Relaxed surfaces of TaPd7 (I4/mmm)

Miller indices refer to the conventional cell with roughly a = 4.0 Å, c = 15.7 Å. A slab's termination, or an adsorbate's site, needn't be the most stable one. Unless it was free, the lattice is the bulk crystal's, which may come from another functional.

A (114) slab (28 Pd and 4 Ta atoms), relaxed in r2SCAN:
32
Lattice="5.5881 0 0 2.7941 9.5413 0 0 0 21.7695" pbc="T T F"
Pd 1.353 2.267 7.448
Pd 4.235 2.267 7.448
Pd 5.588 9.48 7.45
Pd 5.588 4.729 7.528
Pd 4.181 7.182 7.473
Pd 6.995 7.182 7.473
Pd 2.794 4.747 7.565
Ta 5.588 0.061 7.705
Ta 5.588 7.884 9.627
Pd 1.408 0.706 9.743
Pd 4.18 0.706 9.743
Pd 2.794 3.114 9.726
Pd 5.588 3.15 9.742
Pd 2.794 7.893 9.721
Pd 4.2 5.586 9.822
Pd 6.976 5.586 9.822
Pd 4.182 8.587 11.948
Pd 6.994 8.587 11.948
Pd 2.794 1.518 12.043
Pd 5.588 1.482 12.028
Pd 1.408 3.926 12.027
Pd 4.18 3.926 12.027
Pd 5.588 6.28 12.049
Ta 2.794 6.289 12.142
Ta 5.588 4.571 14.065
Pd 2.794 9.444 14.241
Pd 5.588 9.426 14.205
Pd 1.353 2.365 14.322
Pd 4.235 2.365 14.322
Pd 2.794 4.693 14.32
Pd 4.201 6.991 14.297
Pd 6.975 6.991 14.297

A (114) slab with O added as an adsorbate (1 O, 56 Pd and 8 Ta atoms), relaxed in r2SCAN with the first 32 atoms held:
65
Lattice="2.7941 9.5413 0 -11.1762 0 0 0 0 21.7695" pbc="T T F"
Pd -9.823 2.267 6.198
Pd -6.941 2.267 6.198
Pd -4.235 2.267 6.198
Pd -1.353 2.267 6.198
Pd -6.995 7.182 6.223
Pd -4.181 7.182 6.223
Pd -1.407 7.182 6.223
Pd 1.407 7.182 6.223
Pd -5.588 9.48 6.2
Pd 0 9.48 6.2
Pd -8.382 4.747 6.315
Pd -5.588 4.729 6.278
Pd -2.794 4.747 6.315
Pd 0 4.729 6.278
Ta -5.588 0.061 6.455
Ta 0 0.061 6.455
Ta -5.588 7.884 8.377
Ta 0 7.884 8.377
Pd -9.768 0.706 8.493
Pd -6.996 0.706 8.493
Pd -4.18 0.706 8.493
Pd -1.408 0.706 8.493
Pd -8.382 3.114 8.476
Pd -5.588 3.15 8.492
Pd -2.794 3.114 8.476
Pd 0 3.15 8.492
Pd -8.382 7.893 8.471
Pd -2.794 7.893 8.471
Pd -6.976 5.586 8.572
Pd -4.2 5.586 8.572
Pd -1.388 5.586 8.572
Pd 1.388 5.586 8.572
Pd -6.994 8.601 10.69
Pd -4.183 8.603 10.688
Pd -1.406 8.592 10.689
Pd 1.406 8.589 10.693
Pd -8.377 1.534 10.783
Pd -5.587 1.507 10.758
Pd -2.799 1.527 10.786
Pd -0.003 1.484 10.775
Pd -9.772 3.925 10.775
Pd -1.406 3.925 10.777
Pd -6.998 3.954 10.793
Pd -4.178 3.952 10.792
Pd -5.588 6.286 10.789
Pd -0.001 6.283 10.797
Ta -8.357 6.268 10.876
Ta -2.823 6.271 10.875
Ta 0.001 4.572 12.812
Pd -5.593 9.441 12.948
Pd -6.956 2.342 13.027
Pd -4.215 2.341 13.028
Pd -8.415 4.692 13.048
Pd -2.764 4.697 13.049
Pd -7.005 7.032 13.01
Pd -4.176 7.036 13.011
Pd -1.378 7.006 13.03
Pd 1.374 7.003 13.034
Pd 0.003 9.43 12.951
Pd -8.392 9.455 12.998
Pd -2.788 9.455 12.98
Pd -9.83 2.361 13.073
Pd -1.35 2.364 13.077
Ta -5.587 4.629 13.252
O -5.584 4.689 14.976

A (114) slab with O added as an adsorbate (1 O, 56 Pd and 8 Ta atoms), relaxed in r2SCAN with the first 32 atoms held:
65
Lattice="2.7941 9.5413 0 -11.1762 0 0 0 0 21.7695" pbc="T T F"
Pd -9.823 2.267 6.198
Pd -6.941 2.267 6.198
Pd -4.235 2.267 6.198
Pd -1.353 2.267 6.198
Pd -6.995 7.182 6.223
Pd -4.181 7.182 6.223
Pd -1.407 7.182 6.223
Pd 1.407 7.182 6.223
Pd -5.588 9.48 6.2
Pd 0 9.48 6.2
Pd -8.382 4.747 6.315
Pd -5.588 4.729 6.278
Pd -2.794 4.747 6.315
Pd 0 4.729 6.278
Ta -5.588 0.061 6.455
Ta 0 0.061 6.455
Ta -5.588 7.884 8.377
Ta 0 7.884 8.377
Pd -9.768 0.706 8.493
Pd -6.996 0.706 8.493
Pd -4.18 0.706 8.493
Pd -1.408 0.706 8.493
Pd -8.382 3.114 8.476
Pd -5.588 3.15 8.492
Pd -2.794 3.114 8.476
Pd 0 3.15 8.492
Pd -8.382 7.893 8.471
Pd -2.794 7.893 8.471
Pd -6.976 5.586 8.572
Pd -4.2 5.586 8.572
Pd -1.388 5.586 8.572
Pd 1.388 5.586 8.572
Pd -1.435 3.929 10.743
Pd -6.98 8.597 10.688
Pd -4.169 8.586 10.698
Pd -1.389 8.596 10.682
Pd 1.418 8.593 10.7
Pd -8.374 1.529 10.78
Pd -5.582 1.484 10.773
Pd -2.787 1.529 10.786
Pd 0.007 1.51 10.758
Pd -7.009 3.934 10.791
Pd -4.191 3.926 10.787
Pd -9.773 3.96 10.818
Pd -5.581 6.283 10.796
Pd 0.006 6.272 10.803
Ta -8.38 6.286 10.888
Ta -2.761 6.269 10.881
Ta -5.595 4.576 12.821
Pd -9.764 2.317 13.022
Ta 0.005 4.608 13.039
Pd -6.922 7.037 13.028
Pd -4.185 6.985 13.042
Pd -1.4 7.037 13.007
Pd 1.465 7.074 13.016
Pd -5.55 9.434 12.952
Pd -8.354 9.475 12.978
Pd -2.774 9.452 12.994
Pd 0.01 9.458 12.952
Pd -6.898 2.335 13.083
Pd -4.21 2.376 13.076
Pd -1.331 2.361 13.056
Pd -8.25 4.693 13.115
Pd -2.768 4.691 13.061
O 0.924 5.071 14.494

A (114) slab with O added as an adsorbate (1 O, 56 Pd and 8 Ta atoms), relaxed in r2SCAN with the first 32 atoms held:
65
Lattice="2.7941 9.5413 0 -11.1762 0 0 0 0 21.7695" pbc="T T F"
Pd -9.823 2.267 6.198
Pd -6.941 2.267 6.198
Pd -4.235 2.267 6.198
Pd -1.353 2.267 6.198
Pd -6.995 7.182 6.223
Pd -4.181 7.182 6.223
Pd -1.407 7.182 6.223
Pd 1.407 7.182 6.223
Pd -5.588 9.48 6.2
Pd 0 9.48 6.2
Pd -8.382 4.747 6.315
Pd -5.588 4.729 6.278
Pd -2.794 4.747 6.315
Pd 0 4.729 6.278
Ta -5.588 0.061 6.455
Ta 0 0.061 6.455
Ta -5.588 7.884 8.377
Ta 0 7.884 8.377
Pd -9.768 0.706 8.493
Pd -6.996 0.706 8.493
Pd -4.18 0.706 8.493
Pd -1.408 0.706 8.493
Pd -8.382 3.114 8.476
Pd -5.588 3.15 8.492
Pd -2.794 3.114 8.476
Pd 0 3.15 8.492
Pd -8.382 7.893 8.471
Pd -2.794 7.893 8.471
Pd -6.976 5.586 8.572
Pd -4.2 5.586 8.572
Pd -1.388 5.586 8.572
Pd 1.388 5.586 8.572
Pd -4.154 3.925 10.744
Pd -7.01 8.589 10.705
Pd -4.201 8.598 10.682
Pd -1.419 8.59 10.695
Pd 1.391 8.595 10.689
Pd -8.388 1.535 10.775
Pd -5.593 1.501 10.765
Pd -2.804 1.524 10.792
Pd -0.011 1.491 10.766
Pd -9.756 3.935 10.788
Pd -1.4 3.927 10.786
Pd -6.991 3.96 10.819
Pd -5.594 6.27 10.804
Pd -0.011 6.284 10.795
Ta -8.388 6.285 10.887
Ta -2.831 6.271 10.88
Ta 0.005 4.576 12.817
Pd -5.609 9.446 12.946
Pd -6.992 2.318 13.019
Ta -5.593 4.603 13.035
Pd -4.193 7.039 13.006
Pd -1.409 6.992 13.037
Pd 1.326 7.035 13.029
Pd -7.061 7.068 13.017
Pd -0.03 9.445 12.958
Pd -2.808 9.454 12.985
Pd 2.75 9.473 12.989
Pd -9.869 2.334 13.077
Pd -4.253 2.359 13.061
Pd -1.384 2.38 13.081
Pd -8.519 4.69 13.113
Pd -2.825 4.697 13.062
O -6.525 5.096 14.477

A (114) slab (56 Pd and 8 Ta atoms), relaxed in r2SCAN with the first 32 atoms held:
64
Lattice="2.7941 9.5413 0 -11.1762 0 0 0 0 21.7695" pbc="T T F"
Pd -9.823 2.267 6.198
Pd -6.941 2.267 6.198
Pd -4.235 2.267 6.198
Pd -1.353 2.267 6.198
Pd -6.995 7.182 6.223
Pd -4.181 7.182 6.223
Pd -1.407 7.182 6.223
Pd 1.407 7.182 6.223
Pd -5.588 9.48 6.2
Pd 0 9.48 6.2
Pd -8.382 4.747 6.315
Pd -5.588 4.729 6.278
Pd -2.794 4.747 6.315
Pd 0 4.729 6.278
Ta -5.588 0.061 6.455
Ta 0 0.061 6.455
Ta -5.588 7.884 8.377
Ta 0 7.884 8.377
Pd -9.768 0.706 8.493
Pd -6.996 0.706 8.493
Pd -4.18 0.706 8.493
Pd -1.408 0.706 8.493
Pd -8.382 3.114 8.476
Pd -5.588 3.15 8.492
Pd -2.794 3.114 8.476
Pd 0 3.15 8.492
Pd -8.382 7.893 8.471
Pd -2.794 7.893 8.471
Pd -6.976 5.586 8.572
Pd -4.2 5.586 8.572
Pd -1.388 5.586 8.572
Pd 1.388 5.586 8.572
Pd -6.994 8.59 10.699
Pd -4.183 8.59 10.699
Pd -1.406 8.59 10.699
Pd 1.405 8.59 10.7
Pd -8.382 1.521 10.796
Pd -5.589 1.484 10.778
Pd -2.794 1.521 10.796
Pd -0.001 1.485 10.778
Pd -9.768 3.929 10.778
Pd -6.996 3.929 10.779
Pd -4.181 3.929 10.778
Pd -1.409 3.929 10.778
Pd -5.589 6.283 10.8
Pd 0 6.284 10.799
Ta -8.384 6.29 10.894
Ta -2.796 6.29 10.894
Ta -5.588 4.576 12.816
Ta 0 4.575 12.816
Pd -6.978 6.995 13.047
Pd -4.203 6.994 13.049
Pd -1.389 6.994 13.048
Pd 1.385 6.993 13.049
Pd -8.383 9.448 12.997
Pd -5.589 9.429 12.961
Pd -2.795 9.448 12.997
Pd -0.001 9.429 12.961
Pd -9.823 2.367 13.073
Pd -6.941 2.368 13.073
Pd -4.235 2.366 13.071
Pd -1.353 2.368 13.074
Pd -8.384 4.696 13.071
Pd -2.796 4.696 13.072

A (114) slab with CO added as an adsorbate (1 C, 1 O, 56 Pd and 8 Ta atoms), relaxed in r2SCAN with the first 32 atoms held:
66
Lattice="2.7941 9.5413 0 -11.1762 0 0 0 0 21.7695" pbc="T T F"
Pd -9.823 2.267 6.198
Pd -6.941 2.267 6.198
Pd -4.235 2.267 6.198
Pd -1.353 2.267 6.198
Pd -6.995 7.182 6.223
Pd -4.181 7.182 6.223
Pd -1.407 7.182 6.223
Pd 1.407 7.182 6.223
Pd -5.588 9.48 6.2
Pd 0 9.48 6.2
Pd -8.382 4.747 6.315
Pd -5.588 4.729 6.278
Pd -2.794 4.747 6.315
Pd 0 4.729 6.278
Ta -5.588 0.061 6.455
Ta 0 0.061 6.455
Ta -5.588 7.884 8.377
Ta 0 7.884 8.377
Pd -9.768 0.706 8.493
Pd -6.996 0.706 8.493
Pd -4.18 0.706 8.493
Pd -1.408 0.706 8.493
Pd -8.382 3.114 8.476
Pd -5.588 3.15 8.492
Pd -2.794 3.114 8.476
Pd 0 3.15 8.492
Pd -8.382 7.893 8.471
Pd -2.794 7.893 8.471
Pd -6.976 5.586 8.572
Pd -4.2 5.586 8.572
Pd -1.388 5.586 8.572
Pd 1.388 5.586 8.572
Pd -6.996 8.598 10.716
Pd -4.19 8.596 10.712
Pd -1.414 8.598 10.708
Pd 1.397 8.591 10.7
Pd -8.396 1.523 10.784
Pd -5.592 1.483 10.773
Pd -2.803 1.521 10.797
Pd -0.007 1.482 10.776
Pd -9.761 3.934 10.777
Pd -6.985 3.919 10.792
Pd -4.179 3.935 10.774
Pd -1.405 3.925 10.775
Pd -5.594 6.291 10.796
Pd -0.006 6.285 10.799
Ta -8.383 6.292 10.898
Ta -2.795 6.285 10.891
Ta -5.573 4.609 12.819
Ta 0 4.571 12.815
Pd -8.39 9.44 13.004
Pd -5.606 9.413 13.05
Pd 0.002 9.42 12.969
Pd -6.991 2.32 13.074
Pd -9.849 2.37 13.065
Pd -4.248 2.394 13.064
Pd -1.366 2.353 13.071
Pd -8.369 4.682 13.074
Pd -2.772 4.691 13.076
Pd -6.986 6.984 13.057
Pd -4.213 6.952 13.066
Pd -1.388 6.991 13.052
Pd 1.383 6.974 13.055
Pd -2.768 9.425 13.083
C -6.973 0.621 14.344
O -7.009 0.599 15.518

A (114) slab with CO added as an adsorbate (1 C, 1 O, 56 Pd and 8 Ta atoms), relaxed in r2SCAN with the first 32 atoms held:
66
Lattice="2.7941 9.5413 0 -11.1762 0 0 0 0 21.7695" pbc="T T F"
Pd -9.823 2.267 6.198
Pd -6.941 2.267 6.198
Pd -4.235 2.267 6.198
Pd -1.353 2.267 6.198
Pd -6.995 7.182 6.223
Pd -4.181 7.182 6.223
Pd -1.407 7.182 6.223
Pd 1.407 7.182 6.223
Pd -5.588 9.48 6.2
Pd 0 9.48 6.2
Pd -8.382 4.747 6.315
Pd -5.588 4.729 6.278
Pd -2.794 4.747 6.315
Pd 0 4.729 6.278
Ta -5.588 0.061 6.455
Ta 0 0.061 6.455
Ta -5.588 7.884 8.377
Ta 0 7.884 8.377
Pd -9.768 0.706 8.493
Pd -6.996 0.706 8.493
Pd -4.18 0.706 8.493
Pd -1.408 0.706 8.493
Pd -8.382 3.114 8.476
Pd -5.588 3.15 8.492
Pd -2.794 3.114 8.476
Pd 0 3.15 8.492
Pd -8.382 7.893 8.471
Pd -2.794 7.893 8.471
Pd -6.976 5.586 8.572
Pd -4.2 5.586 8.572
Pd -1.388 5.586 8.572
Pd 1.388 5.586 8.572
Pd -6.986 8.584 10.705
Pd -4.184 8.582 10.709
Pd -1.401 8.586 10.7
Pd 1.41 8.587 10.707
Pd -8.376 1.509 10.803
Pd -5.588 1.47 10.778
Pd -2.791 1.511 10.794
Pd 0.004 1.472 10.79
Pd -9.768 3.922 10.773
Pd -6.991 3.914 10.775
Pd -4.176 3.921 10.775
Pd -1.403 3.918 10.771
Pd -5.601 6.27 10.81
Pd 0.001 6.28 10.797
Ta -8.389 6.275 10.879
Ta -2.792 6.283 10.895
Ta -5.57 4.554 12.818
Ta -0.009 4.567 12.812
Pd 1.377 6.956 13.048
Pd -5.585 9.411 13.047
Pd -2.798 9.43 13.004
Pd -0.003 9.411 12.968
Pd -6.934 2.347 13.073
Pd -4.232 2.344 13.07
Pd -9.821 2.379 13.068
Pd -1.361 2.35 13.067
Pd -8.356 4.684 13.053
Pd -2.784 4.673 13.073
Pd -6.953 6.969 13.101
Pd -4.18 6.961 13.052
Pd -1.387 6.98 13.051
Pd -8.406 9.426 13.093
C -6.996 8.857 14.395
O -6.933 8.791 15.563

A (114) slab with CO added as an adsorbate (1 C, 1 O, 56 Pd and 8 Ta atoms), relaxed in r2SCAN with the first 32 atoms held:
66
Lattice="2.7941 9.5413 0 -11.1762 0 0 0 0 21.7695" pbc="T T F"
Pd -9.823 2.267 6.198
Pd -6.941 2.267 6.198
Pd -4.235 2.267 6.198
Pd -1.353 2.267 6.198
Pd -6.995 7.182 6.223
Pd -4.181 7.182 6.223
Pd -1.407 7.182 6.223
Pd 1.407 7.182 6.223
Pd -5.588 9.48 6.2
Pd 0 9.48 6.2
Pd -8.382 4.747 6.315
Pd -5.588 4.729 6.278
Pd -2.794 4.747 6.315
Pd 0 4.729 6.278
Ta -5.588 0.061 6.455
Ta 0 0.061 6.455
Ta -5.588 7.884 8.377
Ta 0 7.884 8.377
Pd -9.768 0.706 8.493
Pd -6.996 0.706 8.493
Pd -4.18 0.706 8.493
Pd -1.408 0.706 8.493
Pd -8.382 3.114 8.476
Pd -5.588 3.15 8.492
Pd -2.794 3.114 8.476
Pd 0 3.15 8.492
Pd -8.382 7.893 8.471
Pd -2.794 7.893 8.471
Pd -6.976 5.586 8.572
Pd -4.2 5.586 8.572
Pd -1.388 5.586 8.572
Pd 1.388 5.586 8.572
Pd -6.984 8.604 10.715
Pd -4.192 8.604 10.715
Pd -1.413 8.587 10.698
Pd 1.413 8.587 10.699
Pd -8.382 1.501 10.799
Pd -5.589 1.48 10.786
Pd -2.795 1.517 10.792
Pd -0.001 1.48 10.785
Pd -9.766 3.923 10.777
Pd -6.997 3.924 10.779
Pd -4.181 3.928 10.777
Pd -1.409 3.927 10.776
Pd -5.589 6.287 10.793
Pd 0 6.282 10.802
Ta -8.381 6.282 10.893
Ta -2.797 6.286 10.894
Ta -5.585 4.584 12.816
Ta -0.003 4.569 12.817
Pd -6.982 6.983 13.041
Pd -4.196 6.984 13.041
Pd -2.757 9.445 13.02
Pd 0 9.422 12.953
Pd 2.757 9.442 13.019
Pd -9.835 2.375 13.075
Pd -6.928 2.383 13.076
Pd -4.226 2.371 13.075
Pd -1.363 2.364 13.076
Pd -8.39 4.693 13.074
Pd -2.788 4.694 13.075
Pd -1.385 6.991 13.051
Pd 1.381 6.988 13.053
Pd -5.587 9.447 13.068
C -5.582 9.454 14.946
O -5.58 9.466 16.087
